Relaxed structures from a DFT study of interstitial O in a stack of amorphous Al2O3 between TaN(001) electrodes

They can include metastable forms and reference structures, such as a clean host or a free molecule. Learned potentials proposed many of the starting structures, and made any amorphous part.

A periodic cell (Al74N65O112Ta65), relaxed in r2SCAN:
316
Lattice="11.2093 0 0 0 11.2093 0 0.1236 -0.2526 26.5632" pbc="T T T"
Ta 6.507 2.278 0.044
N 3.559 6.133 0.038
Ta 5.776 6.751 0.03
Ta 1.945 1.442 0.141
Ta 10.837 3.055 0.096
N 1.83 3.628 0.097
Ta 4.124 4.028 0.109
Ta 9.966 7.493 0.112
N 9.577 9.665 0.057
Ta 4.965 10.979 0.107
N 7.073 0.205 0.161
Ta 9.24 0.638 0.195
Ta 1.339 5.763 0.181
Ta 3.188 8.22 0.164
Ta 0.472 10.255 0.196
Ta 7.918 6.971 1.933
Ta 8.802 2.822 1.976
Ta 10.469 5.45 2.022
N 2.596 1.511 2.148
Ta 4.592 2.05 2.051
Ta 5.363 8.848 2.091
N 7.58 9.213 2.06
Ta 1.695 3.421 2.247
Ta 6.037 4.441 2.171
N 8.296 4.88 2.206
Ta 3.426 6.298 2.198
Ta 1.028 7.732 2.221
N 3.161 8.55 2.228
N 0.547 9.724 2.219
Ta 9.63 9.891 2.208
Ta 2.436 10.659 2.245
N 4.68 10.984 2.161
N 6.757 2.372 2.28
N 5.671 6.649 2.256
N 10.01 7.625 2.262
Ta 6.917 0.18 2.391
N 9.04 0.761 2.427
Ta 11.19 1.136 2.37
N 10.824 3.292 2.371
N 3.826 4.112 2.372
N 1.423 5.51 2.366
N 7.968 7.005 4.014
Ta 7.326 9.286 4.125
Ta 2.09 1.468 4.274
N 8.638 2.752 4.347
N 6.123 4.661 4.34
N 10.419 5.382 4.335
Ta 2.951 8.297 4.314
N 5.079 8.899 4.345
Ta 0.386 10.286 4.317
Ta 4.939 11.027 4.32
N 4.293 1.82 4.369
N 3.62 6.176 4.414
Ta 5.821 6.861 4.447
Ta 10.014 7.462 4.444
N 2.639 10.538 4.439
Ta 6.473 2.4 4.494
N 1.806 3.642 4.546
Ta 4.069 3.945 4.498
Ta 1.385 5.924 4.465
N 0.833 8.122 4.455
N 9.439 9.603 4.546
Ta 9.21 0.593 4.637
Ta 8.251 4.922 4.55
N 7.029 0.211 4.743
N 0.045 1.202 4.724
Ta 10.703 3.315 4.652
O 6.898 8.059 5.685
N 2.261 1.435 6.531
N 8.105 5.541 6.536
N 1.184 5.606 6.539
N 3.235 8.471 6.454
N 0.624 10.047 6.525
Ta 8.654 3.072 6.647
N 3.974 4.192 6.641
Ta 6.203 4.575 6.575
Ta 10.285 5.374 6.644
Ta 3.267 6.288 6.59
N 5.324 6.552 6.553
N 10.052 7.627 6.596
Ta 1.03 7.888 6.635
N 4.84 10.977 6.618
Ta 4.386 1.998 6.676
N 6.568 2.435 6.668
N 10.891 3.17 6.7
N 9.078 0.865 6.838
Ta 5.367 8.821 6.799
Ta 9.672 9.867 6.836
Ta 0.142 0.99 6.95
Ta 1.844 3.553 6.854
Ta 2.672 10.519 6.866
Ta 6.929 0.332 7.018
N 7.555 9.584 7.208
Ta 7.964 7.458 7.284
Ta 1.416 5.871 8.646
Ta 5.59 6.784 8.612
Ta 3.175 8.523 8.691
Ta 6.416 2.398 8.827
Ta 10.955 3.369 8.766
Ta 3.816 4.154 8.786
N 6.018 4.622 8.755
Ta 8.139 5.2 8.767
N 3.498 6.328 8.794
Ta 0.493 10.26 8.812
Ta 4.89 -0.073 8.91
Ta 2.128 1.739 8.919
N 8.632 3 8.891
N 10.412 5.501 8.95
Ta 10.004 7.789 8.884
Ta 9.081 0.706 8.984
N 4.304 2.044 8.996
N 1.023 8.026 8.99
N 5.276 8.968 9.032
N 1.754 3.838 9.1
N 9.544 9.884 9.148
N 2.67 10.713 9.13
N 11.187 1.2 9.23
Ta 7.254 9.66 9.199
N 6.965 0.454 9.331
N 7.701 7.283 9.408
O 6.63 2.812 10.887
Al 8.554 3.063 10.892
O 10.655 3.474 10.887
O 3.901 4.451 10.949
O 8.551 4.953 10.929
O 1.237 5.945 10.878
O 10.336 7.415 10.944
Al 1.016 7.921 10.945
O 9.225 1.334 10.997
Al 10.559 5.404 10.957
O 2.991 8.495 10.968
Al 2.784 10.404 11.028
O 4.608 10.892 11.008
O 1.716 1.792 11.052
Al 7.352 7.534 11.14
O 0.89 9.886 11.063
Al 11.077 1.65 11.151
O 7.574 9.276 11.252
Al 5.242 3.566 11.733
Al 2.511 5.104 11.875
O 5.722 7.565 11.955
Al 4.022 7.784 12.29
Al 5.305 0.556 12.354
O 4.38 2.125 12.414
O 2.648 0.016 12.624
O 7.126 0.336 12.649
Al 2.529 1.935 12.626
O 11.126 0.665 12.736
O 8.581 3.198 12.723
O 10.292 5.666 12.747
O 8.069 6.914 12.671
Al 8.125 10.026 12.725
Al 8.62 5.044 12.826
O 0.702 7.996 12.768
O 9.791 9.434 12.837
Al 0.262 10.058 12.781
O 2.946 6.506 12.877
Al 10.083 7.525 12.869
O 2.004 3.814 12.964
O 5.907 4.582 12.963
Al 8.036 1.689 13.371
Al 6.59 7.561 13.56
O 3.439 8.829 13.624
Al 2.024 7.775 13.926
O 4.882 0.034 14.034
O 7.507 9.009 14.135
Al 3.208 10.498 14.13
O 1.744 1.746 14.326
Al 11.053 1.277 14.393
O 6.702 2.278 14.425
Al 6.585 4.043 14.422
O 1.149 9.792 14.42
O 9.102 0.77 14.468
O 8.095 4.973 14.537
Al 1.26 3.843 14.62
O 5.321 7.204 14.569
O 10.81 2.98 14.799
O 9.937 7.565 14.777
Al 5.635 1.106 15.213
O 1.58 7.172 15.506
Al 8.475 8.299 15.496
O 2.867 -0.148 15.787
Al 11.069 6.533 15.756
Al 2.674 1.701 15.938
O 2.482 3.539 15.883
Al 8.575 0.172 16.037
O 11.225 0.465 15.998
O 4.458 2.125 16.004
O 6.065 4.674 16.04
Al 10.173 4.005 16.085
O 3.865 5.648 16.121
Al 5.438 6.488 16.103
Al 1.249 10.395 16.108
O 7.425 7.016 16.204
O 6.772 0.25 16.282
Al 7.885 5.247 16.352
Al 4.157 3.924 16.492
O 8.456 3.531 16.6
O 8.797 9.702 16.582
O 9.648 5.659 16.664
Al 2.499 6.345 16.831
O 9.241 1.125 17.374
O 1.779 1.499 17.501
Al 11.129 1.533 17.488
O 11.15 7.275 17.491
O 10.942 3.325 17.564
O 0.968 9.753 17.748
O 5.423 7.068 17.769
Al 8.161 2.413 17.889
O 2.897 7.686 17.911
Al 6.139 0.225 17.998
O 6.466 2.019 18.167
O 4.206 3.847 18.241
O 1.898 5.322 18.165
Al 9.69 6.524 18.3
O 4.858 10.36 18.329
Al 1.244 8.081 18.362
Al 8.685 9.661 18.405
O 7.97 5.582 18.519
O 8.545 7.921 18.524
Al 6.962 7.129 18.591
Al 0.521 4.403 18.717
O 7.459 10.814 19.026
Al 2.353 1.571 19.188
Al 4.328 7.541 19.208
O 11.148 1.077 19.256
Al 5.353 2.904 19.302
Al 0.492 10.546 19.343
O 4.119 1.536 19.424
O 10.087 9.803 19.371
O 8.767 2.916 19.487
O 1.69 3.259 19.53
Al 3.085 4.628 19.464
O 10.595 5.553 19.535
O 2.229 -0.184 19.639
Al 3.915 10.41 19.763
Al 7.946 4.466 19.939
O 6.132 7.868 19.946
O 6.236 4.322 19.976
O 4.037 5.998 20.044
O 1.076 7.747 20.058
O 3.477 8.755 20.306
Al 9.896 1.792 20.394
Al 7.366 0.086 20.873
O 6.33 1.782 20.908
O 4.034 3.585 20.862
O 9.14 0.391 21.087
O 1.598 5.138 21.104
Al 0.154 6.49 21.102
O 0.516 10.09 21.14
Al 5.088 5.04 21.229
Al 9.79 9.665 21.173
O 4.614 -0.151 21.266
O 2.316 1.636 21.324
Al 4.274 1.7 21.271
O 10.799 3.008 21.294
O 7.856 9.484 21.318
Al 1.405 3.293 21.359
Al 1.976 8.652 21.38
O 8.381 4.979 21.52
O 10.151 7.833 21.492
Al 6.723 8.048 21.657
Al 1.589 0.114 21.9
O 5.898 6.416 22.013
Al 9.613 3.976 22.344
O 10.771 5.348 22.608
O 1.46 7.354 22.571
O 2.572 10.031 22.616
O 6.835 0.117 22.706
Al 6.605 2.304 22.747
O 8.488 2.609 22.699
O 5.364 8.735 22.724
Al 5.2 10.491 22.835
O 6.087 4.134 22.854
Al 1.938 5.385 22.92
O 7.915 7.297 22.88
O 0.401 0.824 22.991
O 4.774 1.865 22.963
O 3.72 5.632 23.049
Al 7.33 5.601 23.009
O 1.723 3.545 23.087
Al 9.5 7.898 23.131
O 9.757 9.747 23.118
Al 4.654 7.224 23.439
Al 8.154 10.538 23.584
Al 0.972 2.217 24.015
Al 4.832 4.573 24.146
O 8.671 4.897 24.201
Al 10.836 10.935 24.158
O 10.617 3.096 24.378
Al 10.569 5.316 24.423
Al 1.177 7.671 24.447
O 4.471 10.867 24.422
O 9.151 0.513 24.486
Al 8.761 2.335 24.464
O 5.711 6.21 24.514
O 10.464 7.259 24.466
O 3.167 8.117 24.487
Al 2.795 9.984 24.468
O 2.423 1.305 24.576
Al 4.163 1.666 24.581
O 6.908 2.09 24.557
O 1.273 5.768 24.57
O 7.503 9.354 24.596
O 0.897 9.611 24.562
N 0.121 0.72 25.765
N 7.992 6.953 26.231
N 10.536 5.033 26.322
N 4.403 1.573 26.45
N 8.779 2.586 26.361
N 5.335 8.594 26.39
N 6.322 4.278 26.492
Ta 8.33 4.842 26.53
N 1.116 7.731 26.481
Ta 7.458 8.965 26.476
N 2.801 10.244 26.46

A periodic cell (Al74N65O112Ta65), relaxed in r2SCAN:
316
Lattice="11.2093 0 0 0 11.2093 0 0.1236 -0.2526 26.5632" pbc="T T T"
Ta 9.283 0.641 0.042
Ta 2.045 1.541 0.045
Ta 10.829 3.159 0.006
N 6.162 4.614 0.005
Ta 8.321 5.025 0.026
N 7.008 0.285 0.124
Ta 6.544 2.519 0.06
Ta 4.01 4.068 0.102
N 3.565 6.268 0.062
Ta 5.736 6.7 0.111
Ta 0.548 10.256 0.105
Ta 4.938 10.869 0.141
Ta 1.449 5.771 0.153
Ta 9.981 7.512 0.157
Ta 3.163 8.429 0.204
Ta 0.084 1.116 1.946
Ta 8.708 3.03 1.974
Ta 10.281 5.477 2.044
N 7.537 9.204 2.005
N 9.023 0.837 2.096
Ta 4.373 2.131 2.129
Ta 1.815 3.621 2.066
Ta 5.335 8.974 2.107
Ta 9.579 9.901 2.148
Ta 2.541 10.546 2.095
N 6.613 2.327 2.233
Ta 5.94 4.425 2.211
Ta 3.299 6.389 2.204
Ta 7.944 7.09 2.199
Ta 1.068 7.955 2.218
Ta 6.912 0.154 2.304
N 2.266 1.489 2.281
N 10.864 3.306 2.252
N 8.058 5 2.293
N 1.226 5.707 2.325
N 5.631 6.731 2.274
N 10.051 7.729 2.279
N 0.468 10.096 2.339
N 4.692 11.14 2.265
N 3.807 4.288 2.429
N 3.233 8.534 2.433
N 0.092 1.083 3.967
Ta 9.117 0.655 4.12
N 8.601 2.969 4.175
Ta 7.332 9.472 4.193
N 10.474 5.293 4.26
N 4.193 1.926 4.381
Ta 6.456 2.435 4.402
N 1.742 3.709 4.409
N 6.131 4.657 4.409
Ta 5.637 6.818 4.429
N 7.717 7.284 4.414
Ta 9.905 7.509 4.449
N 0.773 8.211 4.39
Ta 8.361 5.128 4.492
Ta 1.29 6.021 4.476
N 3.487 6.244 4.477
N 5.185 8.949 4.453
N 9.51 9.763 4.461
N 2.66 10.604 4.465
Ta 4.949 11.131 4.477
Ta 10.819 3.095 4.552
Ta 4.017 4.031 4.575
Ta 2.948 8.407 4.559
N 7.081 0.379 4.656
Ta 2.004 1.49 4.694
Ta 0.44 10.329 4.68
O 9.918 1.644 5.698
N 7.416 9.4 6.25
Ta 10.211 5.666 6.494
N 5.561 6.643 6.546
N 6.807 2.276 6.611
Ta 1.614 3.455 6.63
N 10.755 3.727 6.604
Ta 6.014 4.392 6.647
N 8.144 4.891 6.625
N 1.222 5.775 6.596
Ta 7.778 7.268 6.628
Ta 1.008 8.038 6.603
N 3.253 8.655 6.63
N 4.738 11.044 6.648
Ta 4.584 2.067 6.666
N 3.742 4.213 6.663
Ta 3.338 6.413 6.713
N 10.006 7.773 6.658
N 2.583 1.588 6.771
Ta 5.413 8.91 6.773
N 0.192 10.059 6.76
Ta 2.432 10.679 6.758
Ta 8.824 2.783 6.906
Ta 6.99 0.146 7.053
Ta 9.288 9.685 7.117
Ta 11.159 0.982 7.171
N 9.043 0.62 7.472
Ta 5.719 6.787 8.597
Ta 10.883 3.271 8.742
Ta 8.164 5.267 8.745
Ta 1.492 5.884 8.651
Ta 3.102 8.344 8.728
Ta 6.433 2.523 8.806
N 1.785 3.758 8.808
Ta 3.909 4.24 8.764
Ta 2.049 1.628 8.913
N 4.319 2.031 8.898
N 6.073 4.644 8.864
N 10.418 5.48 8.878
Ta 9.702 7.623 8.868
Ta 0.539 10.197 8.918
Ta 4.952 11.045 8.863
N 8.608 3.018 8.967
N 3.627 6.323 8.959
N 0.885 7.979 8.968
N 5.14 8.876 9.003
Ta 7.258 9.32 9.135
N 2.68 10.61 9.097
N 9.562 9.691 9.328
N 6.917 0.328 9.351
Ta 8.927 0.367 9.415
N 11.122 1.068 9.357
N 7.581 7.138 9.614
O 6.608 2.8 10.917
Al 8.513 3.101 10.92
O 10.699 3.459 10.876
O 8.586 4.958 10.938
Al 10.544 5.374 10.938
O 1.229 5.887 10.858
O 10.276 7.33 10.929
Al 0.927 7.858 10.927
O 3.857 4.377 10.959
O 2.966 8.423 10.964
Al 2.819 10.333 11.029
O 4.612 10.84 10.988
O 1.739 1.784 11.051
O 0.903 9.827 11.077
O 9.177 1.369 11.22
Al 11.106 1.664 11.197
Al 7.256 7.467 11.318
O 7.463 9.207 11.271
Al 5.211 3.531 11.771
Al 2.491 5.068 11.898
O 5.672 7.504 12.127
Al 5.324 0.512 12.323
Al 3.966 7.727 12.317
O 4.383 2.067 12.425
O 2.658 -0.028 12.62
O 7.129 0.28 12.629
Al 2.544 1.89 12.63
O 11.168 0.624 12.743
O 8.552 3.236 12.739
O 0.661 7.957 12.745
Al 8.073 9.953 12.72
O 10.316 5.641 12.758
O 8.042 6.877 12.806
O 9.757 9.398 12.804
Al 0.241 10.009 12.784
Al 8.655 5.042 12.862
O 2.889 6.468 12.91
Al 10.062 7.485 12.88
O 2 3.769 12.976
O 5.832 4.541 13.032
Al 8.106 1.636 13.262
O 3.391 8.809 13.604
Al 6.542 7.542 13.735
Al 1.96 7.798 13.944
O 4.922 -0.015 14.019
Al 3.27 10.475 14.114
O 7.505 9.007 14.176
O 1.766 1.708 14.334
O 9.143 0.761 14.442
Al 11.068 1.246 14.4
O 6.76 2.21 14.384
Al 6.627 3.969 14.42
O 1.09 9.694 14.435
Al 1.291 3.792 14.639
O 8.128 4.911 14.554
O 5.226 7.311 14.723
O 10.837 2.949 14.813
O 9.97 7.553 14.786
Al 5.687 1.067 15.186
O 1.593 7.135 15.52
Al 8.512 8.29 15.502
Al 11.084 6.513 15.781
O 2.868 11.009 15.757
Al 2.707 1.653 15.937
O 2.52 3.49 15.894
Al 8.61 0.173 16.013
O 11.249 0.433 16.004
O 4.499 2.071 15.994
O 6.103 4.635 16.043
Al 10.208 3.993 16.094
O 7.444 6.979 16.113
Al 1.255 10.345 16.095
O 3.903 5.592 16.159
Al 5.46 6.45 16.161
O 6.811 0.228 16.279
Al 7.912 5.224 16.327
Al 4.2 3.872 16.5
O 8.493 3.522 16.628
O 8.841 9.703 16.568
O 9.661 5.651 16.683
Al 2.538 6.318 16.827
O 9.271 1.104 17.373
O 1.816 1.46 17.505
Al 11.161 1.512 17.49
O 11.175 7.265 17.506
O 10.982 3.303 17.57
O 5.501 7.024 17.827
O 1.018 9.73 17.756
Al 8.203 2.398 17.905
O 2.951 7.664 17.899
Al 6.17 0.213 17.988
O 6.509 2 18.17
O 1.94 5.313 18.173
O 4.257 3.822 18.252
Al 9.717 6.512 18.319
O 4.877 10.356 18.303
Al 1.295 8.052 18.357
Al 8.71 9.664 18.379
O 8.559 7.924 18.488
O 8.038 5.591 18.6
Al 0.565 4.387 18.713
Al 7.007 7.103 18.696
O 7.472 10.785 19.047
Al 2.396 1.574 19.187
Al 4.365 7.535 19.215
O 11.179 1.06 19.262
Al 5.413 2.89 19.319
Al 0.522 10.527 19.327
O 4.16 1.522 19.418
O 10.104 9.797 19.358
O 8.81 2.891 19.503
O 1.734 3.254 19.532
Al 3.139 4.62 19.47
O 10.648 5.536 19.538
O 2.255 -0.179 19.68
Al 3.958 10.413 19.752
O 6.297 4.317 19.99
Al 8.014 4.442 19.987
O 6.178 7.906 20.001
O 4.088 5.995 20.055
O 1.132 7.719 20.051
O 3.514 8.758 20.287
Al 9.941 1.783 20.415
Al 7.376 0.115 20.869
O 6.353 1.799 20.884
O 4.086 3.587 20.861
O 9.166 0.376 21.089
O 1.652 5.131 21.117
Al 0.202 6.468 21.083
O 0.551 10.051 21.115
O 4.685 -0.16 21.244
Al 5.147 5.039 21.237
Al 9.851 9.648 21.158
O 2.378 1.651 21.314
Al 4.307 1.7 21.265
O 10.852 3.004 21.297
Al 1.456 3.289 21.37
O 10.171 7.804 21.433
Al 2.019 8.645 21.363
O 7.88 9.516 21.458
O 8.465 4.946 21.566
Al 6.748 8.028 21.719
Al 1.642 0.11 21.816
O 5.982 6.389 22.025
Al 9.708 3.935 22.417
O 10.826 5.377 22.612
O 1.498 7.381 22.568
O 2.628 10.05 22.567
O 6.851 0.166 22.704
Al 6.62 2.307 22.738
O 8.491 2.6 22.663
O 5.385 8.72 22.756
Al 5.248 10.486 22.822
O 0.442 0.816 22.901
O 4.806 1.876 22.948
O 6.115 4.137 22.867
Al 1.974 5.378 22.932
O 7.975 7.287 22.908
Al 7.402 5.581 23.005
O 1.759 3.533 23.104
O 3.754 5.665 23.071
Al 9.576 7.862 23.092
O 9.845 9.703 23.082
Al 8.192 10.453 23.423
Al 4.642 7.259 23.538
Al 0.998 2.166 24.011
Al 4.86 4.587 24.149
Al 10.874 10.938 24.077
O 10.603 3.122 24.246
O 8.704 4.927 24.248
O 9.164 0.473 24.375
Al 8.758 2.288 24.398
Al 10.601 5.385 24.418
Al 1.231 7.707 24.433
Al 2.824 10.091 24.405
O 4.555 10.867 24.413
O 2.51 1.219 24.481
O 10.496 7.286 24.475
O 3.191 8.184 24.51
O 0.944 9.637 24.512
Al 4.258 1.625 24.579
O 6.899 2.139 24.561
O 1.333 5.821 24.568
O 5.714 6.224 24.574
O 7.538 9.347 24.556
N 0.19 0.823 25.622
N 8.831 2.544 26.267
N 10.61 5.124 26.292
N 1.923 3.433 26.373
N 5.374 8.512 26.406
Ta 7.42 9.091 26.435
N 2.843 10.348 26.38
N 4.501 1.584 26.479
N 7.986 6.934 26.541
N 1.114 7.763 26.492
N 9.711 9.454 26.541

A periodic cell (Al74N65O112Ta65), relaxed in r2SCAN:
316
Lattice="11.2093 0 0 0 11.2093 0 0.1236 -0.2526 26.5632" pbc="T T T"
Ta 6.615 2.423 0.008
Ta 4.111 4.118 0.012
N 7.038 0.279 0.129
Ta 10.887 3.065 0.069
N 1.867 3.654 0.067
Ta 9.966 7.513 0.12
N 9.587 9.714 0.06
Ta 4.934 10.883 0.133
Ta 9.257 0.676 0.155
Ta 1.984 1.463 0.156
Ta 1.376 5.799 0.176
Ta 3.246 8.328 0.173
Ta 0.488 10.276 0.201
Ta 8.661 2.847 1.928
Ta 6.094 4.506 1.901
Ta 10.519 5.521 2.009
Ta 7.838 7.109 1.966
N 7.538 9.254 2.03
Ta 4.599 2.138 2.052
N 8.339 4.986 2.111
Ta 5.306 8.875 2.061
N 2.622 1.573 2.177
Ta 1.671 3.456 2.232
Ta 3.46 6.308 2.162
N 5.657 6.697 2.246
Ta 1.012 7.742 2.224
N 0.577 9.74 2.222
Ta 9.676 9.906 2.205
Ta 2.451 10.702 2.23
N 4.696 11.053 2.2
N 9.016 0.793 2.346
N 6.668 2.369 2.313
N 10.736 3.338 2.266
N 3.882 4.134 2.331
N 9.973 7.652 2.3
N 3.119 8.553 2.271
Ta 6.916 0.173 2.351
Ta 11.154 1.186 2.354
N 1.46 5.54 2.367
N 6.149 4.535 3.92
N 7.805 7.296 4.142
N 8.709 2.831 4.238
N 10.502 5.403 4.248
Ta 7.293 9.443 4.173
Ta 2.068 1.476 4.277
Ta 8.299 4.991 4.291
Ta 0.436 10.316 4.296
Ta 4.933 11.038 4.336
N 4.38 1.955 4.363
N 3.615 6.232 4.394
Ta 2.964 8.35 4.385
N 5.205 8.821 4.386
N 2.661 10.568 4.447
Ta 9.095 0.579 4.515
N 1.848 3.691 4.496
Ta 1.425 5.933 4.485
Ta 5.735 6.574 4.522
Ta 9.892 7.431 4.541
N 0.776 8.103 4.457
N 9.506 9.641 4.468
Ta 6.563 2.544 4.606
Ta 10.799 3.326 4.564
Ta 4.162 4.118 4.629
N 6.972 0.385 4.663
N 11.158 1.186 4.699
O 7.074 5.697 5.697
N 7.356 9.28 6.288
N 2.306 1.525 6.505
Ta 8.618 2.88 6.485
Ta 10.138 5.408 6.477
N 3.198 8.601 6.5
N 4.759 -0.049 6.591
N 1.116 5.717 6.587
Ta 3.287 6.423 6.608
N 5.394 6.958 6.636
Ta 1.022 7.966 6.649
N 0.415 10.097 6.563
Ta 4.382 2.138 6.654
N 10.796 3.245 6.684
N 3.863 4.327 6.721
Ta 7.781 7.297 6.725
N 10.005 7.617 6.728
N 9.16 0.776 6.778
N 6.556 2.243 6.784
Ta 1.779 3.621 6.768
Ta 5.298 9.05 6.849
Ta 9.406 9.786 6.78
Ta 7.009 0.144 6.932
Ta 0.179 1.071 6.929
Ta 6.14 4.37 6.882
Ta 2.556 10.613 6.875
N 8.357 4.669 7.243
Ta 1.406 5.837 8.662
Ta 5.748 6.825 8.675
Ta 3.098 8.534 8.706
Ta 10.954 3.27 8.771
Ta 3.945 4.144 8.823
N 3.513 6.37 8.783
Ta 9.68 7.614 8.848
Ta 0.509 10.255 8.803
Ta 2.093 1.701 8.891
N 4.29 1.977 8.935
Ta 6.438 2.385 8.926
N 0.899 8.019 8.946
Ta 4.919 11.027 8.894
Ta 8.965 0.619 8.95
N 8.625 2.809 8.996
N 1.818 3.811 9.004
N 6.021 4.624 9.033
Ta 8.089 5.275 9.039
N 10.416 5.427 8.977
Ta 7.381 9.332 9.032
N 9.602 9.758 9.049
N 5.193 8.851 9.086
N 2.665 10.712 9.148
N 6.933 0.267 9.206
N 11.143 1.119 9.188
N 7.584 7.217 9.701
Al 8.624 2.924 10.938
O 10.658 3.367 10.887
O 1.214 5.92 10.874
O 10.259 7.363 10.913
Al 0.912 7.919 10.896
O 9.227 1.162 11.013
O 1.698 1.718 11.022
O 6.602 2.66 10.989
O 3.886 4.442 10.984
O 8.579 4.848 11.018
Al 10.569 5.355 10.969
O 2.938 8.492 10.96
O 0.849 9.889 11.048
Al 2.764 10.41 11.041
O 4.596 10.879 11.012
Al 11.062 1.524 11.133
O 7.525 9.351 11.19
Al 7.239 7.64 11.371
Al 5.228 3.548 11.768
Al 2.494 5.117 11.898
O 5.674 7.664 12.172
Al 5.315 0.578 12.323
Al 3.954 7.807 12.317
O 4.339 2.12 12.432
O 2.62 0.01 12.643
Al 2.495 1.923 12.613
O 7.111 0.348 12.672
O 8.629 3.121 12.749
O 0.648 7.992 12.721
Al 8.102 10.053 12.675
O 11.127 0.62 12.76
O 10.294 5.643 12.757
O 8.029 6.908 12.806
O 9.745 9.408 12.804
Al 0.219 10.012 12.783
O 1.969 3.801 12.948
Al 8.638 4.99 12.863
O 2.893 6.521 12.898
Al 10.034 7.497 12.858
O 5.919 4.562 12.989
Al 8.021 1.664 13.424
O 3.365 8.854 13.62
Al 6.547 7.589 13.789
Al 1.934 7.838 13.939
O 4.897 0.039 14.021
O 7.513 9.075 14.148
Al 3.259 10.514 14.118
O 1.719 1.756 14.322
Al 11.029 1.263 14.401
O 1.053 9.693 14.448
O 9.106 0.753 14.49
O 6.699 2.265 14.471
Al 6.586 4.021 14.452
Al 1.242 3.806 14.616
O 8.14 4.869 14.557
O 5.182 7.324 14.707
O 10.79 2.964 14.819
O 9.975 7.571 14.769
Al 5.628 1.087 15.229
O 1.576 7.144 15.507
Al 8.527 8.333 15.461
Al 11.069 6.523 15.765
O 2.834 11.044 15.752
Al 2.649 1.681 15.931
O 2.459 3.518 15.892
Al 8.567 0.165 16.049
O 11.237 0.459 16.007
O 4.439 2.101 16.013
O 6.085 4.692 16.049
O 7.435 7.015 16.009
Al 10.167 4.009 16.095
Al 5.417 6.472 16.146
Al 1.227 10.359 16.096
O 3.867 5.604 16.163
O 6.765 0.225 16.291
Al 7.891 5.26 16.332
Al 4.122 3.887 16.513
O 8.832 9.706 16.582
O 8.459 3.551 16.655
O 9.639 5.677 16.674
Al 2.502 6.341 16.825
O 9.243 1.119 17.378
O 1.791 1.483 17.512
Al 11.134 1.53 17.493
O 11.16 7.282 17.5
O 10.954 3.322 17.568
O 5.487 7.057 17.798
O 1.002 9.754 17.763
Al 8.171 2.405 17.911
O 2.925 7.686 17.897
Al 6.139 0.214 18.004
O 6.475 2.002 18.166
O 1.91 5.331 18.171
O 4.208 3.826 18.256
Al 9.699 6.532 18.306
O 4.841 10.365 18.323
Al 1.27 8.075 18.364
Al 8.693 9.665 18.395
O 8.531 7.929 18.488
O 7.994 5.614 18.561
Al 0.539 4.4 18.713
Al 6.97 7.134 18.701
O 7.461 10.804 19.031
Al 2.382 1.588 19.185
Al 4.344 7.573 19.203
O 11.148 1.074 19.262
Al 5.375 2.893 19.303
Al 0.498 10.547 19.338
O 4.142 1.526 19.434
O 10.095 9.792 19.363
O 8.791 2.904 19.503
O 1.717 3.265 19.527
Al 3.104 4.648 19.473
O 10.619 5.553 19.533
O 2.228 -0.155 19.697
Al 3.927 10.426 19.776
Al 7.984 4.46 19.944
O 6.276 4.3 19.953
O 4.081 6.014 20.022
O 6.114 7.975 19.962
O 1.099 7.739 20.058
O 3.47 8.773 20.295
Al 9.919 1.797 20.422
Al 7.383 0.083 20.867
O 6.352 1.785 20.9
O 4.069 3.602 20.865
O 9.161 0.382 21.093
O 1.651 5.154 21.091
Al 0.179 6.484 21.086
O 0.522 10.078 21.132
Al 5.141 5.056 21.194
Al 9.817 9.654 21.166
O 4.64 -0.15 21.274
O 2.365 1.666 21.341
Al 4.304 1.708 21.283
O 10.86 3.014 21.287
O 7.89 9.482 21.344
Al 1.463 3.311 21.358
Al 1.984 8.66 21.378
O 8.466 4.984 21.506
O 10.173 7.821 21.479
Al 6.745 8.046 21.682
Al 1.623 0.124 21.834
O 6.07 6.368 21.886
Al 9.69 3.985 22.337
O 8.549 2.618 22.644
O 10.838 5.364 22.604
O 1.495 7.376 22.582
O 2.583 10.052 22.6
O 6.859 0.117 22.686
Al 6.642 2.315 22.73
O 5.368 8.72 22.727
O 6.142 4.141 22.844
Al 5.233 10.492 22.841
Al 1.986 5.419 22.912
Al 7.4 5.612 22.947
O 7.958 7.32 22.92
O 0.461 0.833 22.969
O 4.816 1.864 22.968
O 3.773 5.712 23.013
O 1.79 3.572 23.084
Al 9.549 7.901 23.129
O 9.811 9.744 23.108
Al 4.581 7.319 23.54
Al 8.204 10.544 23.525
Al 1.044 2.227 23.99
Al 4.906 4.628 24.109
Al 10.881 10.951 24.134
O 8.732 4.915 24.187
O 10.684 3.112 24.34
O 9.203 0.518 24.443
Al 8.818 2.332 24.4
Al 10.625 5.335 24.422
Al 2.794 10.068 24.446
O 4.504 10.861 24.429
O 6.983 2.08 24.507
O 5.732 6.291 24.451
O 10.505 7.276 24.471
Al 1.2 7.701 24.462
O 3.172 8.181 24.499
O 2.475 1.284 24.586
Al 4.218 1.693 24.593
O 1.317 5.794 24.572
O 7.532 9.395 24.57
O 0.923 9.637 24.566
N 0.159 0.735 25.755
N 6.314 4.314 26.156
N 8.858 2.629 26.27
N 10.568 5.058 26.327
N 8.014 7.018 26.271
N 5.386 8.509 26.331
Ta 7.423 9.065 26.441
N 4.511 1.599 26.473
Ta 8.345 4.859 26.459
N 3.69 5.968 26.547
Ta 5.963 6.437 26.531
N 1.147 7.763 26.494
N 2.822 10.278 26.461
